Relaxed point defects in ThTl3 (Pm-3m)

Each is one defect in a periodic cell, named by the atoms that it adds and removes. Nearby atoms may have rearranged, and its site needn't be the most stable one. Unless it was free, the lattice is the bulk crystal's, which may come from another functional.

One Th vacancy (Th11Tl36), relaxed in r2SCAN:
47
Lattice="-4.8052 -4.8052 9.6104 9.6104 0 9.6104 -9.6104 4.8052 4.8052" pbc="T T T"
Tl -2.322 0 2.322
Tl -4.805 2.403 2.403
Tl -2.403 -2.403 4.805
Th -4.801 0 4.801
Th -0.003 -0.006 4.814
Th 4.805 0 4.805
Tl -2.388 2.389 4.792
Tl -7.281 4.798 7.135
Tl -7.208 0 7.208
Tl -2.417 -0.008 7.225
Tl 2.4 0 7.21
Tl -4.81 2.413 7.193
Tl 0 2.403 7.208
Tl -4.808 -2.471 7.282
Tl -7.133 -2.471 9.608
Tl -2.482 -2.481 9.622
Tl 2.403 -2.403 9.61
Th -9.614 0 9.614
Th -4.799 0.016 9.617
Th 0.006 0 9.604
Th 4.796 0.006 9.614
Tl -7.223 2.413 9.606
Tl -2.392 2.417 9.615
Tl -4.794 -2.481 11.934
Tl -0.005 -2.417 12.002
Tl 4.818 -2.389 11.998
Tl -7.191 -0.008 11.999
Tl -2.403 0 12.013
Tl 2.386 0.008 12.027
Tl -9.623 2.389 12.028
Tl -4.8 2.417 12.024
Tl -12.094 0 12.094
Tl -0.012 2.481 12.092
Tl -2.413 -2.417 14.411
Tl 2.418 -2.413 14.42
Th -9.601 -0.006 14.412
Th -4.811 0 14.422
Th -0.007 -0.016 14.409
Tl -2.323 2.481 14.404
Tl 2.328 2.471 14.418
Tl 0.003 2.471 16.744
Tl 0.004 -2.413 16.833
Tl -7.205 0 16.816
Tl -2.389 0.008 16.801
Tl 2.476 -4.798 16.891
Tl -2.417 -2.389 19.234
Th -4.802 0.006 19.212

One Tl vacancy (Th12Tl35), relaxed in r2SCAN:
47
Lattice="-4.8052 -4.8052 9.6104 9.6104 0 9.6104 -9.6104 4.8052 4.8052" pbc="T T T"
Tl -2.299 0.073 2.397
Th 0.001 -0.05 4.844
Th -4.794 0.012 4.787
Tl -7.205 2.398 4.812
Tl -4.801 -2.393 7.203
Tl -2.403 0 7.208
Tl 2.406 0.015 7.213
Tl -4.813 2.438 7.182
Tl -0.004 2.393 7.212
Tl 2.4 -2.398 9.604
Th -9.602 -0.011 9.623
Th -0.011 -0.012 9.629
Th 4.814 0.019 9.627
Th -4.806 0.05 9.571
Tl -7.208 2.403 9.61
Tl -2.406 2.406 9.628
Tl 2.392 2.401 9.621
Tl -7.122 -2.395 9.676
Tl -2.484 -2.404 9.685
Tl -2.498 -4.735 12.006
Tl -9.595 -2.396 12.014
Tl -0.015 -2.409 12.012
Tl 4.844 -2.37 12.013
Tl -7.112 -0.071 12.02
Tl -2.507 -0.073 12.018
Tl -12.015 0.016 12.017
Tl 2.403 0 12.013
Tl -9.602 2.368 12.039
Tl -4.813 2.424 12.017
Tl -0.038 2.37 12.013
Tl -7.126 -2.401 14.341
Tl -2.489 -2.41 14.35
Th -0.009 -4.794 14.403
Tl 2.413 -2.401 14.405
Th -9.61 0 14.416
Th -0.009 -0.019 14.399
Tl -2.403 2.403 14.416
Th -0.004 4.761 14.369
Th -4.801 0.044 14.462
Tl 2.388 -4.782 16.818
Tl 0 -2.403 16.818
Tl -7.206 -0.016 16.814
Tl -2.388 -0.023 16.818
Tl 2.399 -0.015 16.813
Tl 0.008 2.382 16.814
Th -4.805 0 19.221
Tl -2.399 2.399 19.203
